Relaxed point defects in ZnBeSe2 (Pmn21)

Each is one defect in a periodic cell, named by the atoms that it adds and removes. Nearby atoms may have rearranged, and its site needn't be the most stable one. Unless it was free, the lattice is the bulk crystal's, which may come from another functional.

One Se vacancy (Be16Se31Zn16, charge +2), relaxed in r2SCAN+rVV10:
63
Lattice="-7.5827 0 6.2603 7.5827 0 6.2603 0 13.2807 0" pbc="T T T"
Se -1.952 4.119 2.197
Se 1.949 4.12 2.2
Se -0.003 7.14 2.26
Se -1.884 10.209 2.384
Se 1.877 10.207 2.385
Be -1.924 6.184 3.074
Be 1.92 6.186 3.072
Be -0.004 9.192 3.139
Zn -3.814 2.961 3.185
Zn 3.811 2.961 3.185
Zn -2.244 12.358 3.248
Zn 2.236 12.357 3.244
Zn -0.002 3.436 3.271
Se -3.784 9.162 5.34
Se 3.779 9.163 5.34
Se -5.687 6.118 5.384
Se -1.897 6.115 5.387
Se 1.895 6.114 5.384
Se 5.685 6.12 5.387
Se 0 9.162 5.364
Se -1.872 12.653 5.541
Se 1.875 12.652 5.537
Se -3.784 3.005 5.574
Se 0 3.004 5.577
Se 3.783 3.006 5.574
Se -5.647 12.657 5.573
Se 5.649 12.656 5.575
Zn 0.002 0.687 6.235
Zn 3.761 0.696 6.249
Be -5.665 4.059 6.214
Be 5.665 4.058 6.211
Be -3.79 7.109 6.198
Be 0 7.105 6.205
Be 3.787 7.109 6.198
Zn -5.693 10.307 6.224
Zn 5.691 10.306 6.223
Zn -3.758 0.696 6.251
Be -1.908 4.06 6.251
Be 1.907 4.06 6.252
Zn -1.895 10.309 6.295
Zn 1.893 10.31 6.297
Se -1.896 4.111 8.491
Se 1.893 4.112 8.492
Se -3.774 7.152 8.508
Se -0.004 7.162 8.511
Se 3.772 7.152 8.508
Se -0.004 0.625 8.658
Se -3.85 0.657 8.657
Se 3.843 0.656 8.656
Se -1.908 10.29 8.701
Se 1.902 10.289 8.705
Be -1.886 6.17 9.338
Be 1.881 6.172 9.335
Zn -0.002 2.96 9.401
Be -3.779 9.204 9.356
Be -0.004 9.234 9.354
Be 3.774 9.204 9.357
Zn -1.923 12.621 9.391
Zn 1.915 12.621 9.389
Se 0 9.149 11.597
Se 0.001 3.024 11.853
Zn 0.002 0.678 11.991
Be 0 7.1 12.462

One Se vacancy (Be16Se31Zn16, charge -2), relaxed in r2SCAN+rVV10:
63
Lattice="-7.5827 0 6.2603 7.5827 0 6.2603 0 13.2807 0" pbc="T T T"
Zn -0.002 0.757 1.079
Se -1.918 4.12 2.183
Se 1.916 4.121 2.184
Se -0.002 7.125 2.222
Se -1.914 10.217 2.434
Se 1.911 10.211 2.434
Zn 0 2.582 2.662
Be -1.907 6.141 3.026
Be 1.904 6.142 3.026
Be -0.003 9.197 3.061
Zn -1.225 12.585 3.052
Zn 1.217 12.576 3.052
Se -0.002 2.938 5.33
Se -5.676 6.134 5.341
Se 5.673 6.135 5.341
Se -1.895 6.111 5.352
Se 1.893 6.111 5.351
Se -3.788 9.212 5.361
Se -0.001 9.189 5.352
Se 3.786 9.212 5.362
Se -3.81 2.974 5.517
Se 3.807 2.974 5.515
Se -1.893 12.718 5.483
Se 1.893 12.718 5.48
Se -5.85 12.783 5.721
Se 5.847 12.782 5.717
Be -1.869 3.978 6.12
Be 1.866 3.978 6.12
Be -5.717 4.047 6.193
Be 5.715 4.046 6.192
Be -3.789 7.138 6.168
Be -0.001 7.124 6.169
Be 3.787 7.138 6.168
Zn -3.813 0.633 6.325
Zn 3.813 0.633 6.324
Zn 0.002 0.692 6.298
Zn -5.686 10.433 6.288
Zn -1.884 10.439 6.277
Zn 1.882 10.44 6.276
Zn 5.685 10.433 6.288
Se -1.902 4.058 8.408
Se 1.897 4.061 8.408
Se -3.773 7.163 8.492
Se -0.001 7.167 8.491
Se 3.771 7.163 8.491
Se -4.018 0.482 8.742
Se 4.004 0.489 8.741
Se -0.001 0.626 8.696
Se -1.895 10.355 8.72
Se 1.894 10.352 8.72
Zn -3.818 2.829 9.334
Zn 3.812 2.834 9.336
Be -1.902 6.121 9.275
Be 1.899 6.121 9.275
Zn -0.001 2.959 9.424
Be -3.777 9.247 9.359
Be 3.777 9.248 9.358
Be -0.002 9.272 9.36
Zn -1.952 12.718 9.551
Zn 1.949 12.716 9.553
Se -0.001 9.199 11.609
Se -0.001 3.004 11.793
Be -0.001 7.128 12.414

One Se vacancy (Be16Se31Zn16, charge +1, atomic moments summing to 0.4 μB), relaxed in r2SCAN+rVV10:
63
Lattice="-7.5827 0 6.2603 7.5827 0 6.2603 0 13.2807 0" pbc="T T T"
Se -1.953 4.104 2.213
Se 1.952 4.104 2.216
Se -0.003 7.127 2.251
Se -1.863 10.268 2.423
Se 1.857 10.268 2.428
Zn 1.557 12.614 3.045
Be -1.92 6.175 3.073
Be 1.917 6.177 3.069
Be -0.004 9.196 3.099
Zn -1.568 12.611 3.051
Zn -3.804 2.848 3.152
Zn 3.803 2.847 3.153
Zn -0.001 3.361 3.271
Se -3.784 9.175 5.343
Se 3.779 9.175 5.343
Se -5.685 6.106 5.38
Se -1.898 6.11 5.392
Se 1.897 6.107 5.387
Se 5.684 6.109 5.386
Se 0 9.163 5.352
Se -1.866 12.688 5.464
Se 1.866 12.688 5.458
Se -3.784 2.987 5.563
Se 0 2.971 5.591
Se 3.783 2.987 5.563
Se -5.652 12.643 5.576
Se 5.652 12.645 5.581
Be -5.665 4.041 6.226
Be -1.903 4.04 6.249
Be 5.665 4.04 6.224
Be -3.791 7.121 6.197
Be 0.001 7.113 6.202
Be 3.786 7.12 6.197
Zn -1.886 10.376 6.247
Zn 1.883 10.378 6.248
Zn 0.001 0.627 6.31
Zn -3.745 0.672 6.274
Zn 3.744 0.672 6.274
Be 1.903 4.04 6.251
Zn -5.693 10.3 6.28
Zn 5.691 10.3 6.276
Se -1.903 4.082 8.504
Se 1.901 4.082 8.506
Se -3.782 7.177 8.514
Se -0.004 7.159 8.511
Se 3.782 7.176 8.514
Se -3.967 0.552 8.673
Se -0.005 0.6 8.706
Se 3.961 0.551 8.674
Se -1.904 10.311 8.671
Se 1.899 10.308 8.674
Be -1.897 6.158 9.333
Be 1.893 6.161 9.328
Be -0.003 9.25 9.343
Zn -0.001 2.916 9.429
Be -3.785 9.259 9.357
Be 3.782 9.258 9.357
Zn -1.973 12.63 9.411
Zn 1.964 12.629 9.406
Se 0.001 9.156 11.591
Se 0.001 2.987 11.889
Zn 0.001 0.631 12.281
Be 0.001 7.102 12.448

One Se vacancy (Be16Se31Zn16, charge -3, atomic moments summing to 0.5 μB), loosely relaxed in r2SCAN+rVV10:
63
Lattice="-7.5827 0 6.2603 7.5827 0 6.2603 0 13.2807 0" pbc="T T T"
Zn -0.066 0.682 1.249
Se -1.901 4.12 2.196
Se 1.931 4.14 2.188
Se 0.003 7.132 2.223
Se -1.917 10.191 2.433
Se 1.914 10.228 2.442
Zn 0.047 2.544 2.72
Zn -1.277 12.625 2.927
Be -1.91 6.139 3.016
Be 1.915 6.151 3.017
Zn 1.262 12.714 3.001
Be 0.008 9.206 3.055
Se -5.677 6.129 5.343
Se 1.895 6.112 5.35
Se 5.678 6.126 5.346
Se 0.006 9.183 5.349
Se 0.002 2.945 5.365
Se -1.895 6.115 5.35
Se -3.795 9.207 5.358
Se 3.79 9.2 5.357
Se -1.881 12.714 5.412
Se -3.802 2.973 5.519
Se 3.808 2.961 5.527
Se 1.898 12.707 5.465
Se -5.87 12.791 5.742
Se 5.84 12.767 5.682
Be -1.869 3.98 6.132
Be 1.872 3.976 6.131
Be -5.716 4.035 6.201
Be 5.722 4.03 6.208
Be -3.789 7.14 6.169
Be 0 7.126 6.169
Be 3.788 7.135 6.168
Zn -1.881 10.453 6.241
Zn -3.798 0.607 6.306
Zn 3.813 0.597 6.342
Zn 0.001 0.667 6.288
Zn -5.688 10.449 6.297
Zn 1.891 10.443 6.273
Zn 5.681 10.445 6.286
Se -1.886 4.069 8.418
Se 1.889 4.066 8.417
Se -3.76 7.168 8.492
Se 0 7.173 8.493
Se 3.76 7.159 8.492
Se -3.926 0.511 8.717
Se -0.023 0.627 8.681
Se -1.894 10.341 8.686
Se 1.887 10.353 8.717
Se 3.899 0.496 8.756
Zn -3.803 2.835 9.338
Zn 3.813 2.835 9.33
Be -1.894 6.12 9.277
Be 1.892 6.116 9.274
Be -3.783 9.253 9.346
Zn 0 2.94 9.446
Be 3.771 9.245 9.353
Be -0.005 9.278 9.351
Zn -1.949 12.709 9.544
Zn 1.893 12.735 9.581
Se -0.001 9.198 11.607
Se 0.003 2.982 11.818
Be 0.001 7.133 12.415

One Zn vacancy (Be16Se32Zn15, charge -2), relaxed in r2SCAN+rVV10:
63
Lattice="-7.5827 0 6.2603 7.5827 0 6.2603 0 13.2807 0" pbc="T T T"
Se -0.001 0.612 2.177
Se -1.887 4.099 2.22
Se 1.885 4.099 2.219
Se 0 7.168 2.248
Se -1.897 10.309 2.414
Se 1.896 10.307 2.416
Zn -0.001 2.792 3.097
Zn -3.784 2.898 3.136
Zn 3.78 2.898 3.135
Be -1.892 6.142 3.054
Be 1.891 6.141 3.055
Be -0.001 9.264 3.073
Zn -1.803 12.701 3.109
Zn 1.802 12.701 3.107
Se 0.002 9.176 5.345
Se -5.68 6.119 5.375
Se -1.896 6.105 5.382
Se 1.897 6.106 5.383
Se 5.681 6.118 5.375
Se -3.792 9.177 5.35
Se 3.792 9.177 5.35
Se 0 2.982 5.536
Se -1.902 12.675 5.519
Se 1.904 12.675 5.517
Se -3.805 2.971 5.561
Se 3.806 2.971 5.561
Se -5.868 12.735 5.599
Se 5.871 12.736 5.599
Zn -3.892 0.575 6.228
Zn 3.893 0.575 6.228
Be -5.757 4.01 6.199
Be -1.905 4.007 6.224
Be 1.906 4.006 6.223
Be 5.758 4.01 6.199
Be -3.797 7.124 6.185
Be 0 7.12 6.188
Be 3.798 7.125 6.185
Zn -5.676 10.46 6.223
Zn 5.679 10.46 6.22
Zn 0.001 0.649 6.283
Zn -1.897 10.38 6.268
Zn 1.899 10.382 6.269
Se -1.888 4.091 8.481
Se 1.887 4.093 8.479
Se -3.795 7.17 8.512
Se -0.001 7.166 8.51
Se 3.794 7.17 8.512
Se -3.783 0.596 8.652
Se -0.002 0.615 8.659
Se 3.78 0.595 8.653
Se -1.896 10.305 8.689
Se 1.895 10.304 8.69
Be -1.901 6.146 9.316
Be 1.899 6.146 9.317
Be -3.803 9.264 9.354
Be -0.001 9.252 9.368
Be 3.803 9.263 9.354
Zn 0 2.905 9.504
Zn -1.902 12.646 9.515
Zn 1.899 12.646 9.515
Se 0.002 9.175 11.614
Se 0 2.927 11.868
Be 0.001 7.126 12.434

One Zn vacancy (Be16Se32Zn15, charge -1, atomic moments summing to 0.7 μB), relaxed in r2SCAN+rVV10:
63
Lattice="-7.5827 0 6.2603 7.5827 0 6.2603 0 13.2807 0" pbc="T T T"
Se 0 0.613 2.17
Se -1.89 4.103 2.225
Se 1.89 4.103 2.226
Se 0 7.163 2.253
Se -1.897 10.292 2.406
Se 1.893 10.292 2.408
Zn 0 2.816 3.095
Zn -3.787 2.913 3.137
Zn 3.788 2.914 3.138
Be -1.893 6.15 3.064
Be 1.892 6.15 3.065
Be -0.002 9.252 3.081
Zn -1.805 12.661 3.096
Zn 1.804 12.662 3.098
Se -0.001 9.176 5.349
Se -5.683 6.116 5.379
Se -1.899 6.108 5.388
Se 1.899 6.107 5.388
Se 5.683 6.115 5.379
Se -3.795 9.181 5.352
Se 3.794 9.18 5.352
Se 0.001 2.98 5.533
Se -1.935 12.681 5.505
Se 1.936 12.681 5.507
Se -3.81 2.987 5.558
Se 3.814 2.985 5.559
Se -5.884 12.72 5.582
Se 5.892 12.724 5.583
Zn -3.904 0.625 6.246
Zn 3.906 0.621 6.246
Be -5.759 4.017 6.211
Be -1.901 4.008 6.227
Be 1.904 4.007 6.227
Be 5.761 4.015 6.211
Be -3.801 7.119 6.193
Be 0 7.114 6.194
Be 3.801 7.119 6.192
Zn -5.692 10.425 6.224
Zn 5.689 10.431 6.22
Zn 0 0.647 6.26
Zn -1.896 10.38 6.266
Zn 1.895 10.38 6.265
Se -1.886 4.099 8.483
Se 1.887 4.099 8.483
Se -3.794 7.169 8.514
Se 0 7.165 8.51
Se 3.794 7.169 8.514
Se -0.002 0.636 8.643
Se -3.789 0.595 8.667
Se 3.786 0.594 8.667
Se -1.897 10.304 8.69
Se 1.893 10.303 8.689
Be -1.899 6.155 9.323
Be 1.899 6.155 9.323
Be -0.002 9.246 9.363
Be -3.799 9.257 9.357
Be 3.797 9.257 9.356
Zn 0 2.932 9.504
Zn -1.88 12.639 9.482
Zn 1.877 12.639 9.479
Se -0.001 9.16 11.61
Se 0.003 2.922 11.874
Be 0 7.111 12.444

One interstitial Se atom (Be16Se33Zn16, charge -2), loosely relaxed in r2SCAN+rVV10:
65
Lattice="-7.5827 0 6.2603 7.5827 0 6.2603 0 13.2807 0" pbc="T T T"
Se -1.908 4.031 2.231
Se 1.839 4.247 2.192
Se -0.124 7.077 2.271
Se 0.034 0.598 2.369
Se -2.014 10.263 2.388
Se 1.378 10.063 2.6
Be 1.863 6.279 3.043
Zn 1.977 12.558 3.029
Zn 0.048 2.9 3.124
Be -1.936 6.07 3.073
Zn -1.867 12.588 3.118
Zn -3.788 2.828 3.153
Zn 3.795 3.324 3.19
Be -0.345 9.08 3.189
Se 3.795 9.217 5.278
Se -5.67 6.102 5.387
Se -1.905 6.102 5.387
Se 1.9 6.14 5.378
Se 5.69 6.139 5.377
Se -0.104 9.12 5.422
Se -3.79 9.191 5.362
Se 0.016 2.996 5.55
Se 1.901 12.644 5.463
Se 5.685 12.646 5.46
Se -5.687 12.668 5.502
Se -1.895 12.672 5.504
Se -3.787 2.964 5.561
Se 3.797 3.048 5.598
Zn 0.011 0.635 6.22
Zn 3.793 0.648 6.189
Be -5.665 4.041 6.212
Be -1.909 4.04 6.211
Be 1.903 4.058 6.242
Be 5.689 4.057 6.243
Be 0.004 7.103 6.233
Be -3.787 7.158 6.2
Be 3.795 7.169 6.158
Zn 1.86 10.316 6.201
Zn 5.73 10.318 6.201
Zn -3.793 0.629 6.454
Zn -5.678 10.374 6.515
Zn -1.901 10.375 6.516
Se -3.791 11.452 8.128
Se 1.916 4.033 8.491
Se -1.832 4.244 8.453
Se 0.127 7.075 8.531
Se 3.795 7.119 8.505
Se -3.787 7.275 8.495
Se -0.041 0.601 8.629
Se 3.785 0.555 8.615
Se 2.014 10.257 8.648
Se -3.802 1.126 8.803
Se -1.377 10.069 8.861
Be -3.772 9.507 9.227
Be 1.942 6.071 9.333
Be -1.857 6.276 9.304
Zn -2 12.585 9.287
Zn -0.04 2.901 9.385
Be 0.342 9.078 9.449
Be 3.793 9.218 9.376
Zn 1.854 12.582 9.376
Se 0.108 9.118 11.682
Se -0.006 2.995 11.811
Zn -0.008 0.634 12.481
Be 0.002 7.102 12.494

One interstitial Se atom (Be16Se33Zn16, charge -1, atomic moments summing to 0.7 μB), loosely relaxed in r2SCAN+rVV10:
65
Lattice="-7.5827 0 6.2603 7.5827 0 6.2603 0 13.2807 0" pbc="T T T"
Se -1.894 4.06 2.23
Se 1.856 4.222 2.207
Se -0.097 7.118 2.267
Se 0.01 0.608 2.379
Se -2.031 10.295 2.39
Se 1.377 10.141 2.543
Zn -3.789 2.883 3.149
Zn 0.041 2.908 3.13
Be -1.927 6.1 3.072
Be 1.871 6.262 3.057
Zn -1.891 12.618 3.145
Zn 1.946 12.595 3.07
Zn 3.792 3.217 3.174
Be -0.37 9.129 3.172
Se -3.791 9.169 5.34
Se 3.796 9.198 5.284
Se -5.675 6.105 5.386
Se -1.901 6.105 5.386
Se 1.899 6.135 5.378
Se 5.69 6.133 5.378
Se -0.072 9.124 5.39
Se 1.902 12.648 5.493
Se 5.682 12.648 5.494
Se -5.679 12.662 5.537
Se -1.901 12.662 5.539
Se -3.788 2.99 5.559
Se 0.013 3.002 5.554
Se 3.795 3.033 5.584
Zn 0.007 0.65 6.231
Zn 3.792 0.661 6.224
Be -5.675 4.044 6.224
Be -1.9 4.043 6.223
Be 1.903 4.055 6.241
Be 5.686 4.054 6.241
Be -3.788 7.14 6.192
Be 0.004 7.099 6.221
Be 3.795 7.147 6.167
Zn 1.874 10.319 6.209
Zn 5.714 10.32 6.214
Zn -3.791 0.667 6.384
Zn -5.691 10.342 6.424
Zn -1.892 10.341 6.424
Se -3.79 11.248 8.175
Se 1.897 4.058 8.491
Se -1.852 4.215 8.467
Se 0.101 7.111 8.526
Se 3.793 7.132 8.501
Se -3.786 7.249 8.495
Se -0.019 0.604 8.64
Se 3.788 0.598 8.64
Se 2.027 10.291 8.648
Se -3.802 0.993 8.771
Se -1.376 10.133 8.808
Be 1.932 6.098 9.332
Be -1.866 6.254 9.317
Be -3.746 9.387 9.278
Zn -1.964 12.604 9.333
Zn -0.037 2.905 9.392
Be 0.37 9.118 9.433
Be 3.79 9.217 9.361
Zn 1.884 12.614 9.404
Se 0.075 9.121 11.65
Se -0.005 3.001 11.815
Zn -0.005 0.649 12.491
Be 0.002 7.098 12.483

One interstitial Se atom (Be16Se33Zn16, charge -3, atomic moments summing to 0.5 μB), loosely relaxed in r2SCAN+rVV10:
65
Lattice="-7.5827 0 6.2603 7.5827 0 6.2603 0 13.2807 0" pbc="T T T"
Se -1.914 4.043 2.227
Se 1.852 4.243 2.197
Se -0.126 7.077 2.292
Se 0.054 0.618 2.354
Se -2.012 10.283 2.407
Se 1.371 10.047 2.662
Be 1.864 6.278 3.046
Zn 1.987 12.512 2.988
Zn 0.043 2.902 3.12
Be -1.946 6.073 3.078
Zn -1.856 12.633 3.102
Zn -3.792 2.832 3.152
Zn 3.793 3.265 3.186
Be -0.367 9.091 3.245
Se -3.785 9.122 5.301
Se 3.794 9.235 5.298
Se -5.678 6.089 5.395
Se -1.898 6.086 5.394
Se 1.905 6.155 5.38
Se 5.683 6.156 5.379
Se -0.141 9.106 5.466
Se 1.909 12.632 5.451
Se 5.689 12.636 5.457
Se -5.712 12.704 5.484
Se -1.869 12.705 5.483
Se -3.789 2.976 5.565
Se 0.027 3.014 5.55
Se 3.793 3.057 5.596
Zn 3.798 0.641 6.167
Zn 0.034 0.651 6.198
Be -5.678 4.038 6.218
Be -1.898 4.035 6.219
Be 1.915 4.084 6.244
Be 5.671 4.085 6.244
Be -3.786 7.142 6.186
Be 3.795 7.184 6.16
Zn 1.826 10.313 6.224
Zn 5.762 10.313 6.223
Be -7.576 7.094 6.255
Be -0.001 7.096 6.253
Zn -3.791 0.63 6.405
Zn -5.627 10.373 6.53
Zn -1.948 10.378 6.532
Se -3.795 11.376 7.979
Se 1.914 4.045 8.487
Se -1.848 4.242 8.459
Se 3.793 7.117 8.498
Se -3.787 7.277 8.497
Se -0.058 0.612 8.613
Se 3.786 0.574 8.594
Se 0.127 7.08 8.551
Se 2.016 10.277 8.669
Se -3.792 1.078 8.772
Se -1.369 10.059 8.925
Be -3.767 9.505 9.222
Be 1.947 6.075 9.339
Be -1.863 6.276 9.306
Zn -2.008 12.525 9.26
Zn -0.043 2.899 9.378
Be 3.796 9.203 9.371
Zn 1.845 12.623 9.365
Be 0.364 9.093 9.505
Se 0.145 9.105 11.726
Se -0.023 3.022 11.808
Zn -0.021 0.665 12.46

Se in place of one Zn atom (Be16Se33Zn15, charge +2), relaxed in r2SCAN+rVV10:
64
Lattice="-7.5827 0 6.2603 7.5827 0 6.2603 0 13.2807 0" pbc="T T T"
Se -1.921 4.126 2.221
Se 1.917 4.125 2.22
Se -0.002 7.16 2.255
Se -0.001 0.579 2.391
Se 1.889 10.25 2.443
Se -1.896 10.252 2.444
Zn -0.003 3.027 3.103
Be -1.902 6.184 3.076
Be 1.897 6.184 3.075
Be -0.003 9.21 3.132
Zn 1.965 12.549 3.114
Zn -1.969 12.551 3.116
Se -3.753 9.161 5.347
Se 3.751 9.161 5.348
Se -1.888 6.119 5.379
Se 1.885 6.12 5.378
Se -5.679 6.154 5.375
Se 5.675 6.151 5.377
Se -0.002 9.178 5.37
Se -3.799 3.031 5.546
Se -0.002 2.981 5.522
Se 3.794 3.031 5.546
Se -1.877 12.683 5.517
Se 1.876 12.682 5.515
Se -5.535 12.543 5.558
Se 5.53 12.544 5.558
Be -1.89 4.053 6.212
Be 1.886 4.054 6.211
Be -3.769 7.11 6.202
Be -0.001 7.114 6.204
Be 3.766 7.111 6.202
Zn 0 0.699 6.311
Zn -3.699 0.763 6.297
Zn 3.693 0.764 6.3
Be -5.644 4.113 6.25
Be 5.64 4.111 6.251
Zn -5.675 10.175 6.315
Zn 5.673 10.175 6.316
Zn -1.887 10.36 6.279
Zn 1.883 10.36 6.277
Se -1.891 4.121 8.46
Se 1.887 4.12 8.459
Se -3.789 7.163 8.509
Se -0.003 7.164 8.509
Se 3.784 7.163 8.509
Se -3.786 0.632 8.686
Se 0 0.627 8.733
Se 3.782 0.633 8.686
Se -1.901 10.275 8.692
Se 1.896 10.275 8.69
Be -1.896 6.178 9.319
Be 1.891 6.178 9.319
Be -0.002 9.229 9.341
Zn -1.897 12.586 9.346
Zn 1.897 12.585 9.346
Zn -3.77 2.966 9.401
Zn -0.002 2.985 9.389
Zn 3.766 2.967 9.4
Be -3.787 9.219 9.363
Be 3.781 9.219 9.362
Se -0.001 9.154 11.593
Se -0.002 3.217 11.797
Se -0.002 0.531 12.434
Be -0.002 7.103 12.465

Se in place of one Zn atom (Be16Se33Zn15, charge +1, atomic moments summing to 0.7 μB), loosely relaxed in r2SCAN+rVV10:
64
Lattice="-7.5827 0 6.2603 7.5827 0 6.2603 0 13.2807 0" pbc="T T T"
Se 0 0.111 0.011
Se -1.914 4.145 2.224
Se 1.91 4.145 2.224
Se -0.003 7.176 2.249
Se -1.896 10.289 2.429
Se 1.889 10.289 2.428
Se -0.003 0.669 2.549
Zn -3.802 2.973 3.147
Zn 3.797 2.973 3.147
Be -1.902 6.189 3.073
Be 1.896 6.189 3.072
Be -0.003 9.235 3.104
Zn -0.002 3.054 3.153
Zn -1.914 12.595 3.159
Zn 1.909 12.595 3.157
Se -3.747 9.138 5.332
Se 3.744 9.138 5.333
Se -0.002 9.176 5.345
Se -1.886 6.119 5.383
Se 1.882 6.119 5.383
Se -5.677 6.159 5.378
Se 5.673 6.159 5.378
Se -5.464 12.488 5.44
Se 5.465 12.492 5.44
Se -3.805 3.046 5.555
Se -0.001 3.005 5.567
Se 3.802 3.048 5.555
Se -1.897 12.675 5.562
Se 1.897 12.674 5.561
Be -5.707 4.101 6.236
Be -1.892 4.055 6.236
Be 1.888 4.055 6.236
Be 5.704 4.102 6.237
Be -3.771 7.103 6.196
Be -0.002 7.119 6.201
Be 3.767 7.103 6.196
Zn 0.001 0.697 6.303
Zn -3.746 0.769 6.278
Zn 3.744 0.77 6.277
Zn -5.651 10.193 6.295
Zn 5.647 10.196 6.295
Zn -1.889 10.343 6.265
Zn 1.885 10.342 6.265
Se -1.893 4.125 8.48
Se 1.889 4.126 8.48
Se -3.793 7.174 8.506
Se -0.003 7.168 8.51
Se 3.788 7.174 8.506
Se -3.821 0.645 8.665
Se 3.817 0.645 8.664
Se -0.001 0.663 8.719
Se -1.9 10.273 8.675
Se 1.893 10.273 8.674
Be -1.902 6.181 9.327
Be 1.896 6.182 9.327
Be -3.797 9.234 9.35
Be -0.004 9.234 9.343
Be 3.79 9.234 9.349
Zn -1.903 12.612 9.258
Zn 1.901 12.612 9.258
Zn -0.002 3.01 9.473
Se -0.002 9.172 11.595
Se -0.002 3.127 11.851
Be -0.002 7.117 12.453

Zn in place of one Se atom (Be16Se31Zn17, charge +4), loosely relaxed in r2SCAN+rVV10:
64
Lattice="-7.5827 0 6.2603 7.5827 0 6.2603 0 13.2807 0" pbc="T T T"
Se -1.989 4.132 2.186
Se 1.991 4.135 2.185
Se -0.002 7.136 2.218
Se -1.882 10.174 2.388
Se 1.874 10.174 2.387
Be -1.925 6.211 3.043
Be 1.922 6.212 3.043
Be -0.003 9.163 3.122
Zn -2.288 12.336 3.104
Zn 2.272 12.339 3.102
Zn 0.002 3.509 3.163
Zn 0.007 0.671 4.312
Se -5.685 6.137 5.34
Se -1.885 6.11 5.343
Se 1.887 6.111 5.344
Se 5.687 6.136 5.341
Se 0 9.139 5.334
Se -3.784 9.167 5.301
Se 3.783 9.168 5.301
Se 0.007 2.885 5.528
Se -3.819 3.026 5.541
Se 3.827 3.027 5.54
Se -1.83 12.719 5.487
Se 1.841 12.715 5.491
Se -5.637 12.632 5.666
Se 5.647 12.632 5.673
Zn -3.787 0.751 6.233
Zn 3.798 0.752 6.229
Be -5.679 4.104 6.203
Be -1.975 4.072 6.197
Be 1.981 4.072 6.196
Be 5.686 4.103 6.204
Be -3.787 7.102 6.166
Be 0 7.081 6.193
Be 3.789 7.102 6.166
Zn -5.692 10.252 6.231
Zn 5.692 10.251 6.233
Zn -1.887 10.245 6.255
Zn 1.885 10.241 6.259
Zn 0.012 0.601 6.766
Se -1.88 4.116 8.429
Se 1.882 4.115 8.429
Se -3.772 7.157 8.467
Se -0.002 7.173 8.479
Se 3.769 7.156 8.467
Se -3.787 0.661 8.648
Se 3.774 0.659 8.644
Se -1.907 10.309 8.655
Se 1.898 10.309 8.657
Se -0.013 0.636 9.02
Be -1.883 6.192 9.294
Be 1.881 6.192 9.294
Be -3.761 9.196 9.324
Be -0.003 9.241 9.313
Be 3.755 9.195 9.324
Zn -3.732 2.975 9.414
Zn 3.733 2.972 9.414
Zn 0.001 3.08 9.461
Zn -1.972 12.551 9.513
Zn 1.95 12.554 9.506
Se 0 9.164 11.555
Se 0.004 3.053 11.889
Zn 0.004 0.694 12.063
Be 0 7.109 12.418

Zn in place of one Se atom (Be16Se31Zn17, charge -2), relaxed in r2SCAN+rVV10:
64
Lattice="-7.5827 0 6.2603 7.5827 0 6.2603 0 13.2807 0" pbc="T T T"
Zn -0.054 0.953 2.242
Se -1.93 4.199 2.218
Se 1.863 4.151 2.235
Se -0.014 7.137 2.241
Se -1.924 10.232 2.395
Se 1.907 10.198 2.377
Be -0.017 9.201 3.036
Zn -3.697 2.834 3.142
Zn 3.671 2.836 3.148
Be -1.94 6.191 3.05
Be 1.908 6.16 3.051
Zn 1.216 12.424 3.155
Zn -0.08 2.946 3.271
Zn -1.257 12.45 3.339
Se -3.783 9.168 5.326
Se 0 9.185 5.314
Se 3.791 9.186 5.331
Se -5.588 12.602 5.322
Se -5.688 6.126 5.389
Se -1.908 6.127 5.39
Se 1.9 6.133 5.389
Se 5.674 6.129 5.382
Se 5.722 12.653 5.383
Se -3.801 2.993 5.577
Se 3.794 2.988 5.58
Se 1.946 12.724 5.558
Se 0 3.095 5.692
Se -1.916 12.712 5.671
Be -5.73 4.034 6.242
Be 5.711 4.037 6.232
Be -3.792 7.13 6.188
Be -0.003 7.133 6.186
Be 3.783 7.143 6.19
Zn -5.676 10.381 6.223
Zn 1.894 10.414 6.219
Zn 5.683 10.412 6.236
Zn -7.452 0.475 6.302
Zn 3.91 0.64 6.31
Zn -3.889 0.669 6.344
Zn 0.034 0.715 6.279
Be -1.918 4.052 6.289
Be 1.916 4.06 6.285
Zn -1.895 10.377 6.258
Se -1.973 4.068 8.526
Se 1.953 4.078 8.524
Se -0.008 7.143 8.511
Se -3.78 7.163 8.507
Se 3.755 7.184 8.507
Se 1.883 10.288 8.636
Se -4.163 0.52 8.712
Se 4.197 0.532 8.691
Se 0.02 0.628 8.686
Se -1.901 10.282 8.67
Zn 2.095 12.685 9.198
Be -1.92 6.132 9.332
Be 1.902 6.137 9.335
Be -3.779 9.236 9.342
Be -0.007 9.25 9.342
Be 3.767 9.251 9.329
Zn -2.058 12.687 9.261
Zn -0.006 2.965 9.406
Se -0.002 9.175 11.593
Se -0.003 3.003 11.787
Be -0.008 7.126 12.445
